Relaxed point defects in PdSnS (P213)

Each is one defect in a periodic cell, named by the atoms that it adds and removes. Nearby atoms may have rearranged, and its site needn't be the most stable one. Unless it was free, the lattice is the bulk crystal's, which may come from another functional.

One Sn vacancy (Pd24S24Sn23, net moment 1.1 μB), relaxed in r2SCAN+rVV10:
71
Lattice="-6.1449 -6.1449 6.1449 -6.1449 6.1449 6.1449 6.1449 0 -24.5796" pbc="T T T"
S 2.333 0.741 -19.18
Sn 0.713 3.787 -19.138
Pd 0.084 0.07 -18.361
S -0.672 -3.824 -17.657
Sn 3.814 -0.729 -17.718
S -0.747 2.325 -17.675
S 0.759 -0.771 -16.101
Pd -0.144 -2.962 -15.419
Pd -0.061 3.182 -15.429
Pd -3.125 -0.058 -15.25
Pd 3.007 -0.107 -15.295
Sn -0.74 -5.425 -14.663
S -2.305 -2.342 -14.557
Sn -0.685 0.737 -14.648
S -2.345 3.862 -14.61
Sn 0.714 -2.311 -13.002
S -3.823 0.772 -12.971
S 2.326 0.754 -13.047
Pd -2.977 3.013 -12.431
Pd -2.996 -3.149 -12.35
Pd -6.077 0.069 -12.217
Pd 0.063 0.093 -12.199
Sn -2.369 -0.725 -11.555
S -0.744 -3.809 -11.535
S -0.784 2.341 -11.535
S 0.754 -0.753 -9.959
S -5.378 -0.686 -9.968
Sn -3.786 -3.806 -9.918
Pd -0.06 -3.018 -9.287
Pd -0.113 3.133 -9.292
Pd -3.136 -0.134 -9.111
S -2.43 3.721 -8.583
S -2.287 -2.327 -8.481
Sn -0.726 0.705 -8.478
S -3.812 0.766 -6.931
Sn -5.428 -2.352 -6.838
Pd -3.01 3.008 -6.267
Pd -2.991 -3.145 -6.214
Pd -6.068 0.095 -6.084
Pd 0.082 0.063 -6.062
Sn -2.365 -0.702 -5.443
S -0.764 2.326 -5.412
Sn -3.812 -3.799 -3.786
S -5.404 -0.762 -3.832
Sn -3.771 2.348 -3.817
Pd -3.147 -0.079 -3.005
Sn -6.865 0.681 -2.352
Sn -0.716 0.707 -2.356
S -2.334 -2.335 -2.33
S -2.324 3.808 -2.323
Sn -5.465 -2.356 -0.735
S -3.808 0.755 -0.744
Sn -5.414 3.777 -0.711
Pd -3.015 -3.148 -0.077
Pd -2.97 3.002 -0.052
Pd -6.07 0.074 0.076
Sn -8.501 -0.726 0.683
Sn -2.362 -0.721 0.708
S -6.886 2.329 0.756
S -5.409 -0.749 2.325
S -5.377 5.399 2.345
Sn -3.798 -3.788 2.357
Sn -3.784 2.364 2.363
Pd -6.228 -3.007 2.992
Pd -6.214 3.143 3.01
Pd -9.285 -0.086 3.134
Pd -3.156 -0.07 3.144
Sn -6.867 0.714 3.787
Sn -5.426 -2.363 5.408
S -9.958 0.74 5.403
Sn -8.491 -0.708 6.882
